Relaxed structures: amorphous Zr75W25 oxide

A learned potential made each cell by melting and quenching, and DFT then relaxed it at 0 K.

A cell of the glass, with its volume free (O70W8Zr23), relaxed in r2SCAN+rVV10:
101
Lattice="11.0751 0 0 0 11.0751 0 0 0 11.0751" pbc="T T T"
O 6.45 10.541 0.342
O 5.471 6.805 0.374
O 3.938 9.707 0.376
O 4.324 1.249 0.568
Zr 9.908 6.456 0.614
O 7.813 2.208 0.705
O 7.914 5.699 0.652
O 1.351 10.383 0.785
Zr 3.864 7.833 1.045
Zr 5.852 2.561 1.11
Zr 9.623 1.162 1.228
O 7.93 8.127 1.34
Zr 2.229 1.208 1.399
O 5.671 4.476 1.361
O 9.45 10.257 1.589
O 0.375 1.555 1.942
O 9.995 4.581 1.953
Zr 6.636 6.551 2.101
Zr 5.269 10.572 2.194
O 2.695 3.011 2.339
O 10.388 7.425 2.294
O 2.388 7.805 2.387
O 5.24 8.409 2.399
O 3.183 0.048 2.766
O 5.955 1.389 2.798
O 8.813 2.114 3.028
Zr 8.723 8.912 3.109
O 7.168 10.329 3.14
W 9.071 3.909 3.275
O 7.478 4.757 3.394
O 1.396 5.391 3.422
O 5.264 6.111 3.63
Zr 0.874 7.51 3.602
O 7.357 7.595 3.792
W 2.194 3.863 3.854
O 4.937 10.005 4.289
O 9.281 10.708 4.323
Zr 7.397 0.939 4.367
O 1.1 9.547 4.407
O 10.103 8.321 4.598
O 3.707 4.157 4.692
O 10.024 4.155 4.715
Zr 5.415 7.978 4.698
Zr 3.046 10.388 4.697
O 1.148 2.887 4.908
Zr 5.795 4.643 4.981
O 6.32 2.654 5.099
O 3.34 8.274 5.268
W 10.493 10.004 5.5
O 8.904 1.811 5.604
O 1.31 6.867 5.593
O 3.392 1.036 5.676
O 0.302 0.469 5.945
O 7.429 5.157 6.099
O 4.928 6.288 6.135
O 6.639 0.291 6.152
O 6.521 8.49 6.231
Zr 10.508 2.509 6.27
W 2.065 8.033 6.733
O 0.328 8.913 6.864
O 9.211 9.8 6.864
O 2.555 9.906 6.869
O 5 3.888 6.993
Zr 6.001 2.019 7.124
O 9.842 4.299 7.21
Zr 2.663 0.802 7.46
Zr 6.983 9.837 7.526
O 2.679 4.918 7.615
W 8.29 5.028 7.705
W 4.392 5.471 7.728
O 1.202 2.127 7.763
O 7.501 3.112 7.778
O 8.956 6.727 7.894
O 3.324 7.341 7.873
O 4.383 1.42 8.29
O 0.851 7.162 8.266
O 9.922 1.995 8.379
O 6.279 5.676 8.448
Zr 10.023 8.368 8.4
O 5.374 9.623 8.697
O 6.835 0.784 8.806
O 8.166 9.155 9.038
O 0.709 4.261 9.241
O 0.484 9.7 9.357
O 2.943 10.782 9.367
W 0.328 2.573 9.456
Zr 1.883 5.969 9.451
O 8.341 4.525 9.556
O 4.028 5.51 9.633
Zr 8.136 2.24 9.672
Zr 5.07 0.042 9.881
O 6.117 3.107 10.164
Zr 6.357 5.132 10.446
O 9.836 8.031 10.449
W 1.93 9.653 10.363
O 9.048 0.388 10.461
O 1.593 1.764 10.461
O 2.396 7.876 10.483
O 10.139 2.667 10.793
O 0.621 5.956 11.024
Zr 8.29 9.615 11.011

A cell of the glass, with its volume free (O70W8Zr23), relaxed in r2SCAN+rVV10:
101
Lattice="10.99 0 0 0 10.99 0 0 0 10.99" pbc="T T T"
O 5.47 5.143 0.029
O 4.666 10.358 0.008
O 2.084 10.404 0.196
Zr 9.225 6.409 0.316
O 10.267 0.429 0.361
Zr 6.969 3.625 0.438
O 3.003 5.962 0.462
O 5.893 1.845 0.868
Zr 0.238 9.815 0.877
O 7.541 10.247 0.896
O 0.402 2.993 1.022
O 7.761 5.447 1.235
O 3.732 3.215 1.278
W 4.27 5.004 1.311
O 9.474 8.419 1.344
O 8.606 2.982 1.627
Zr 3.512 10.059 1.644
Zr 1.396 6.417 1.663
O 1.721 8.418 1.797
O 10.416 5.974 2.03
Zr 1.894 2.645 2.149
O 6.258 8.059 2.055
W 7.809 8.918 2.061
O 3.062 0.936 2.248
O 5.948 3.942 2.298
Zr 4.987 1.927 2.706
O 2.164 4.671 2.659
O 4.699 6.103 2.683
O 5.282 10.822 2.73
O 0.383 10.308 2.99
O 9.497 1.169 3.085
Zr 6.734 5.88 3.296
O 8.353 7.272 3.311
W 8.443 2.609 3.444
O 3.486 9.123 3.52
O 7.751 9.784 3.655
O 6.845 1.934 3.802
O 8.521 4.494 3.846
O 1.255 6.835 3.754
O 1.15 2.295 4.037
Zr 10.215 6.462 3.983
O 3.693 2.821 4.082
Zr 1.464 8.901 4.084
Zr 5.387 9.545 4.347
Zr 10.876 0.74 4.536
O 10.304 8.424 4.619
O 6.347 7.621 4.746
Zr 2.13 4.543 4.786
O 0.087 4.865 5.031
O 6.135 5.118 5.028
O 1.72 10.827 5.047
O 9.289 2.512 5.177
Zr 8.341 8.486 5.347
O 4.628 0.186 5.421
O 3.38 5.863 5.363
Zr 2.931 1.405 5.498
O 8.906 6.397 5.697
O 4.253 8.451 5.844
O 9.527 10.759 5.87
Zr 9.293 4.449 6.019
O 6.787 9.802 6.031
Zr 5.103 6.457 6.105
O 1.573 8.407 6.21
O 2.282 3.267 6.386
O 0.205 1.474 6.593
O 5.448 2.215 6.732
Zr 5.821 0.152 7.183
O 7.706 4.125 7.278
W 3.077 8.567 7.288
O 8.953 8.504 7.377
W 9.611 0.772 7.459
O 2.8 0.989 7.474
O 4.923 4.903 7.543
O 7.836 1.103 7.593
W 6.066 3.587 7.722
O 10.468 4.35 7.654
O 6.529 7.183 7.806
O 3.571 7.043 7.947
O 4.344 9.83 7.942
Zr 1.421 2.436 8.109
O 0.802 6.64 8.158
Zr 10.945 8.481 8.361
O 10.036 10.432 8.508
O 1.944 9.441 8.57
O 10.369 1.997 8.822
W 7.71 8.053 8.789
O 5.226 0.881 9.042
O 7.084 9.761 8.984
O 9.4 6.918 9.127
W 0.094 5.284 9.157
O 1.478 4.186 9.321
Zr 3.228 0.03 9.465
O 6.132 3.355 9.46
O 2.163 1.665 9.785
O 9.572 4.528 10.23
O 10.965 8.696 10.232
O 7.947 1.925 10.418
Zr 6.495 0.432 10.534
O 7.553 7.598 10.547
O 0.404 6.206 10.789
Zr 9.918 2.268 10.851

A cell of the glass, with its volume free (O67W7Zr23), relaxed in r2SCAN+rVV10:
97
Lattice="10.8162 0 0 0 10.8162 0 0 0 10.8162" pbc="T T T"
Zr 9.983 9.388 0.091
Zr 2.147 7.917 0.207
O 8.185 7.644 0.313
O 6.338 4.698 0.381
Zr 8.213 5.556 0.424
O 6.002 9.921 0.628
O 5.601 1.655 0.759
Zr 1.653 0.919 0.929
Zr 1.115 4.16 1.031
W 7.156 0.664 1.052
O 1.963 6.043 1.113
O 1.066 9.559 1.093
O 10.056 5.146 1.203
O 8.474 10.13 1.319
O 3.601 10.767 1.258
O 2.816 2.9 1.438
Zr 4.779 3.523 1.359
O 0.305 2.389 1.775
O 8.076 2.054 1.885
O 10.069 8.028 1.944
O 3.238 8.066 2.061
Zr 4.708 9.434 2.345
O 7.976 6.255 2.427
O 4.344 5.237 2.477
O 6.129 7.941 2.709
O 6.662 4.008 2.761
Zr 8.214 8.576 2.849
O 1.479 0.407 2.928
O 6.619 10.802 2.946
O 1.012 4.643 3.083
Zr 10.15 6.045 3.069
Zr 2.585 6.114 3.183
Zr 0.579 9.327 3.233
O 4.714 2.304 3.261
W 8.054 3.011 3.531
Zr 6.085 5.969 3.45
O 0.982 7.26 3.639
O 9.62 9.871 3.678
Zr 0.784 2.104 3.763
O 9.014 4.451 3.993
O 9.475 1.872 4.062
O 9.192 7.318 4.357
O 4.632 9.764 4.386
O 3.981 7.137 4.507
O 2.574 2.671 4.722
O 7.012 2.294 4.776
O 2.029 9.451 4.79
Zr 6.407 0.045 4.948
W 4.423 2.732 4.955
O 5.136 4.345 4.982
O 7.466 9.024 5.009
O 2.328 5.197 5.158
O 6.826 6.487 5.188
O 0.544 0.742 5.354
O 0.22 3.353 5.459
W 3.385 8.551 5.477
O 5.006 1.256 5.873
W 8.173 7.528 6.002
Zr 9.871 1.507 6.184
W 1.739 3.971 6.316
O 7.865 0.464 6.366
O 8.57 5.667 6.689
O 2.286 7.712 6.772
O 9.844 7.875 6.827
O 4.446 9.043 6.875
O 3.429 3.338 6.952
O 9.469 3.211 7.471
O 1.12 5.164 7.476
O 7.234 7.979 7.495
O 1.153 2.427 7.739
O 4.567 5.878 7.698
O 9.713 0.748 8.086
O 6.892 3.897 8.136
Zr 0.466 7.044 8.114
W 8.585 4.641 8.181
Zr 3.866 7.59 8.333
Zr 7.734 0.096 8.359
O 4.729 1.501 8.819
Zr 3.026 2.539 8.878
O 9.916 5.867 8.93
O 6.06 9.888 8.914
Zr 5.536 5.045 9.199
Zr 10.422 2.244 9.293
O 7.49 5.999 9.271
O 2.285 6.768 9.281
O 8.672 9.427 9.277
Zr 7.005 8.106 9.58
O 0.355 8.187 9.822
O 2.554 0.83 9.886
O 9.036 3.728 9.927
O 5.251 7.096 9.857
O 3.441 9.018 9.885
Zr 4.475 0 10.109
O 1.242 3.117 10.127
O 4.078 3.895 10.106
O 7.76 1.06 10.193
O 10.66 0.582 10.582

A cell of the glass, with its volume free (O70W8Zr23), relaxed in r2SCAN+rVV10:
101
Lattice="11.0106 0 0 0 11.0106 0 0 0 11.0106" pbc="T T T"
O 2.67 2.89 0.006
O 9.473 6.519 0.038
Zr 4.835 6.059 0.064
Zr 7.685 8.081 0.129
O 10.611 3.596 0.164
O 5.424 8.077 0.42
O 3.149 9.349 0.625
O 8.305 4.024 0.665
O 9.355 1.018 0.957
O 0.716 5.612 1.057
W 9.726 5.053 1.158
O 6.544 1.949 1.583
O 3.412 6.815 1.578
O 5.778 5.08 1.717
Zr 1.34 7.471 1.765
O 7.846 8.964 1.84
O 5.177 10.423 1.791
O 0.616 10.601 1.77
O 8.177 6.254 2.049
O 10.494 7.75 2.347
Zr 4.356 8.505 2.305
W 10.233 0.482 2.416
Zr 5.341 1.146 2.9
O 10.056 4.643 2.89
O 5.833 7.31 3.113
O 2.294 8.919 3.121
W 6.818 5.442 3.162
O 10.614 1.96 3.325
Zr 8.803 8.087 3.294
O 9.209 10.481 3.547
O 3.357 0.439 3.6
O 4.884 3.077 3.592
O 7.691 3.97 3.662
O 1.343 6.591 3.945
O 6.346 0.546 4.383
O 7.823 6.61 4.43
O 4.382 8.963 4.401
W 2.693 10.104 4.536
Zr 9.661 3.49 4.688
O 5.489 5.364 4.654
O 10.236 8.276 4.944
O 1.043 10.711 4.958
Zr 5.797 7.544 5.187
O 7.399 8.907 5.163
W 4.822 3.584 5.341
Zr 7.942 10.979 5.377
O 8.921 1.763 5.495
W 0.653 7.139 5.461
O 3.563 2.246 5.58
O 0.367 3.582 5.835
O 10.132 6.053 5.832
O 1.728 8.591 6.046
O 6.222 3.04 6.26
O 3.404 10.317 6.339
O 8.793 4.12 6.43
O 3.701 4.616 6.428
Zr 8.733 7.737 6.587
O 9.278 9.982 6.647
O 1.391 5.996 6.73
O 6.825 6.612 6.69
O 4.189 7.623 6.712
Zr 2.002 2.696 6.777
Zr 0.265 10.288 7.056
O 1.045 1.12 7.203
O 7.319 0.558 7.258
Zr 8.05 2.519 7.493
Zr 10.591 4.817 7.501
O 10.688 8.169 7.583
W 3.274 8.933 7.65
Zr 3.102 5.737 8.092
O 7.638 8.506 8.091
O 9.064 6.244 8.24
O 3.701 2.404 8.277
O 9.976 3.018 8.403
O 1.697 3.987 8.355
Zr 7.016 5.782 8.498
O 2.411 7.565 8.567
O 1.748 9.909 8.558
Zr 8.22 10.304 8.735
O 10.17 0.035 8.772
O 7.141 3.798 8.792
O 4.974 5.966 8.848
O 4.508 9.456 8.806
O 0.297 5.664 9.294
Zr 10.613 7.542 9.507
O 8.123 1.503 9.586
Zr 10.158 1.739 10.008
W 3.988 2.191 9.99
O 9.244 8.914 10.094
O 5.589 1.187 10.203
O 3 5.552 10.234
O 3.336 0.445 10.311
O 6.929 9.884 10.29
O 5.105 3.642 10.535
Zr 1.383 4.415 10.505
O 6.878 6.282 10.454
O 0.846 1.074 10.607
Zr 1.631 10.267 10.679
Zr 6.95 2.719 10.847
Zr 4.998 10.164 10.772
O 0.845 8.32 10.936

A cell of the glass, with its volume free (O70W8Zr23), relaxed in r2SCAN+rVV10:
101
Lattice="10.9856 0 0 0 10.9856 0 0 0 10.9856" pbc="T T T"
O 10.347 10.66 0.094
O 8.76 4.03 0.175
O 5.965 4.432 0.245
O 5.519 7.057 0.235
Zr 2.694 9.385 0.226
O 6.342 1.424 0.39
O 0.161 5.907 0.774
O 2.593 0.409 0.982
O 8.408 6.758 1.016
O 3.233 7.499 0.979
O 0.133 2.108 1.306
O 4.529 9.758 1.311
Zr 6.353 10.824 1.523
Zr 7.471 4.631 1.63
O 2.91 5.217 1.565
Zr 1.385 6.867 1.858
O 6.899 8.692 1.985
Zr 4.98 7.755 2.136
O 1.687 9.15 2.165
O 4.962 1.053 2.746
O 6.365 6.127 2.696
O 7.433 3.092 2.79
Zr 3.395 10.862 2.858
W 0.553 1.938 3.042
O 2.309 2.608 3.007
Zr 8.398 7.523 2.962
O 10.657 7.436 3.053
O 7.342 0.468 3.182
O 8.889 5.48 3.204
Zr 3.103 4.462 3.353
O 10.289 0.612 3.527
O 1.436 5.631 3.619
O 9.23 9.322 3.608
O 1.616 0.294 3.679
O 10.778 3.383 3.704
O 5.071 4.078 3.691
O 4.176 6.555 3.75
O 4.251 9.172 3.706
Zr 0.358 9.506 3.675
Zr 6.18 2.209 4.004
Zr 10.514 5.461 4.289
Zr 8.617 0.04 4.668
W 6.018 5.613 4.687
O 1.835 8.383 4.668
O 7.248 6.96 4.773
O 4.243 1.621 5.268
Zr 3.796 7.926 5.296
O 6.858 4.246 5.397
O 2.996 4.08 5.512
O 7.223 1.47 5.563
O 1.224 2.011 5.703
O 10.66 7.071 5.769
O 8.044 9.448 5.902
O 0.317 9.835 5.921
O 9.884 4.52 5.95
O 4.883 6.09 6.082
O 5.458 8.758 6.095
O 9.607 0.94 6.185
W 2.939 2.376 6.229
W 0.929 8.115 6.475
O 2.389 6.854 6.561
O 2.926 9.237 6.919
W 6.761 9.471 7.156
Zr 0.324 0.812 7.317
O 2.497 0.75 7.409
Zr 8.202 2.077 7.375
O 1.208 4.571 7.421
Zr 3.296 5.232 7.621
W 10.436 4.501 7.705
O 10.264 2.523 7.842
O 3.415 3.107 7.832
O 5.209 10.579 7.771
O 7.546 0.034 7.894
O 8.381 4.047 8.034
O 0.571 8.333 8.195
W 3.452 10.226 8.348
O 6.336 2.486 8.375
O 10.09 6.142 8.356
O 6.993 8.281 8.425
O 10.313 10.481 8.448
O 5.04 5.155 8.762
Zr 6.753 4.345 9.314
O 2.71 5.949 9.342
Zr 6.335 0.784 9.516
O 8.457 1.62 9.549
O 0.839 1.705 9.506
O 3.931 8.924 9.513
O 1.88 10.348 9.497
O 4.161 0.7 9.612
O 10.696 4.157 9.671
O 7.699 6.111 9.677
W 10.709 9.415 9.897
O 9.354 8.24 10.083
Zr 2.633 1.751 10.397
Zr 10.08 2.344 10.361
Zr 9.69 5.837 10.409
Zr 7.202 7.91 10.601
O 6.824 9.974 10.594
O 3.366 3.472 10.71
Zr 3.995 5.431 10.759
O 0.944 8.35 10.853

A cell of the glass, with its volume free (O67W7Zr23), relaxed in r2SCAN+rVV10:
97
Lattice="10.7785 0 0 0 10.7785 0 0 0 10.7785" pbc="T T T"
O 0.053 9.035 0.076
O 3.269 8.026 0.171
Zr 8.921 1.282 0.271
O 8.438 3.279 0.436
O 5.569 9.795 0.405
O 5.407 6.206 0.634
W 9.206 8.446 0.607
O 5.399 3.321 0.746
O 7.332 7.663 0.679
O 3.083 1.193 0.939
O 9.827 6.73 0.853
Zr 3.714 10.003 1.044
O 3.166 5.328 1.121
Zr 3.443 3.16 1.252
O 7.694 5.176 1.435
O 6.967 1.494 1.519
W 6.969 3.454 1.722
Zr 1.32 6.274 1.872
O 0.483 4.577 2.218
O 9.372 0.947 2.308
O 8.741 9.077 2.287
Zr 6.767 10.461 2.438
Zr 6.58 6.633 2.479
O 3.132 8.572 2.583
O 4.742 10.497 2.843
O 5.807 4.645 2.884
O 0.434 7.594 2.981
O 6.116 8.601 3.075
O 0.908 1.947 3.209
O 3.313 3.362 3.187
O 7.744 3.083 3.332
O 8.148 6.641 3.649
O 2.295 5.737 3.658
O 4.837 6.823 3.719
W 10.366 0.903 3.874
Zr 1.301 3.897 3.928
W 4.324 8.71 3.941
O 10.645 9.963 3.887
Zr 9.588 7.93 4.019
O 6.932 0.368 4.336
Zr 4.224 4.944 4.279
O 3.211 10.158 4.723
Zr 7.021 2.441 5.11
O 10.536 4.006 5.118
O 9.164 1.306 5.25
O 5.319 3.461 5.346
O 3.319 7.704 5.405
O 8.503 8.897 5.491
O 0.861 0.973 5.575
O 2.748 4.277 5.626
O 5.441 9.08 5.561
O 10.323 7.03 5.746
O 1.211 9.224 6.14
O 7.898 3.794 6.313
Zr 7.085 10.071 6.304
W 2.425 10.648 6.287
Zr 1.493 7.221 6.401
O 3.444 1.49 6.461
O 5.096 5.944 6.551
O 6.65 1.282 6.8
Zr 9.902 4.48 6.897
Zr 3.614 3.312 7.105
Zr 4.663 7.887 7.146
Zr 10.27 0.853 7.16
Zr 9.114 7.973 7.324
Zr 6.672 5.004 7.4
O 0.985 5.372 7.389
O 8.525 6.002 7.356
O 3.572 9.769 7.363
O 6.894 8.233 7.543
O 8.872 10.204 7.6
O 9.918 2.649 7.698
O 1.307 0.343 7.995
O 5.575 3.256 7.971
O 2.758 7.462 8.029
O 0.202 7.997 8.117
O 2.048 2.953 8.296
O 6.032 10.351 8.399
W 5.889 1.437 8.585
O 3.606 5.082 9.195
O 5.1 7.504 9.206
O 4.252 1.467 9.304
Zr 1.346 4.687 9.304
O 6.97 5.184 9.332
O 10.116 4.716 9.367
O 8.653 7.819 9.508
Zr 1.597 8.438 9.496
O 7.272 1.649 9.636
Zr 6.684 8.752 9.698
Zr 1.888 1.365 9.788
O 2.429 10.165 10.146
O 10.676 1.228 10.195
Zr 8.584 5.462 10.378
O 1.505 6.478 10.366
W 3.952 6.361 10.481
O 1.854 3.263 10.747
O 8.231 10.093 10.747
